Relaxed crystal structures

Na2ZnS2 (Ibam), relaxed in PBEsol:
{"group": "Ibam", "cell": {"a": 6.36, "b": 11.106, "c": 5.848}, "sites": [["Zn", "4a", 0, 0, 0.25], ["S", "8j", 0.2129, 0.1117, 0], ["Na", "8j", 0.6531, 0.142, 0]]}

Na2CdS2 (Pbcn), relaxed in r2SCAN+rVV10:
{"group": "Pbcn", "cell": {"a": 10.217, "b": 6.756, "c": 6.784}, "sites": [["Cd", "4c", 0, 0.968, 0.25], ["S", "8d", 0.1131, 0.2266, 0.0193], ["Na", "8d", 0.144, 0.3864, 0.3987]]}

Na2CaS2 (Pbcn), relaxed in r2SCAN+rVV10:
{"group": "Pbcn", "cell": {"a": 9.831, "b": 7.014, "c": 7.226}, "sites": [["Ca", "4c", 0, 0.961, 0.25], ["S", "8d", 0.1167, 0.2352, 0.031], ["Na", "8d", 0.1434, 0.405, 0.3859]]}

CaS (F-43m), relaxed in r2SCAN+rVV10:
{"group": "F-43m", "cell": {"a": 6.263}, "sites": [["Ca", "4a", 0, 0, 0], ["S", "4c", 0.25, 0.25, 0.25]]}

Na2PbS2 (Pbcn), relaxed in r2SCAN+rVV10:
{"group": "Pbcn", "cell": {"a": 9.821, "b": 6.434, "c": 7.759}, "sites": [["Pb", "4c", 0, 0.9161, 0.25], ["S", "8d", 0.1365, 0.2156, 0.0881], ["Na", "8d", 0.1435, 0.4165, 0.3993]]}

Na5InS4 (P21212), relaxed in r2SCAN+rVV10:
{"group": "P2_12_12", "cell": {"a": 6.9, "b": 10.179, "c": 6.818}, "sites": [["In", "2a", 0, 0, 0.7298], ["Na", "2b", 0, 0.5, 0.206], ["S", "4c", 0.7967, 0.1226, 0.9735], ["S", "4c", 0.7512, 0.8923, 0.5231], ["Na", "4c", 0.1475, 0.144, 0.1459], ["Na", "4c", 0.3491, 0.8553, 0.3625]]}

Na2S (P-62m), relaxed in r2SCAN+rVV10:
{"group": "P-62m", "cell": {"a": 7.171, "c": 4.176}, "sites": [["Na", "3f", 0.417, 0, 0], ["Na", "3g", 0.7437, 0, 0.5], ["S", "1a", 0, 0, 0], ["S", "2d", "1/3", "2/3", 0.5]]}

Na2CdS2 (P21/c), relaxed in r2SCAN+rVV10:
{"group": "P2_1/n", "cell": {"a": 9.461, "b": 7.005, "c": 6.935, "beta": 91.44}, "sites": [["Cd", "4e", 0.1415, 0.4099, 0.6261], ["S", "4e", 0.1325, 0.0651, 0.7506], ["S", "4e", 0.8905, 0.5031, 0.7312], ["Na", "4e", 0.9724, 0.243, 0.0368], ["Na", "4e", 0.8462, 0.1291, 0.5892]]}

Na2CdS2 (Pnma), relaxed in r2SCAN+rVV10:
{"group": "Pnma", "cell": {"a": 7.135, "b": 9.147, "c": 7.17}, "sites": [["Na", "8d", 0.1559, 0.051, 0.3415], ["Cd", "4c", 0.0959, 0.25, 0.8666], ["S", "4a", 0, 0, 0], ["S", "4c", 0.4467, 0.25, 0.9536]]}
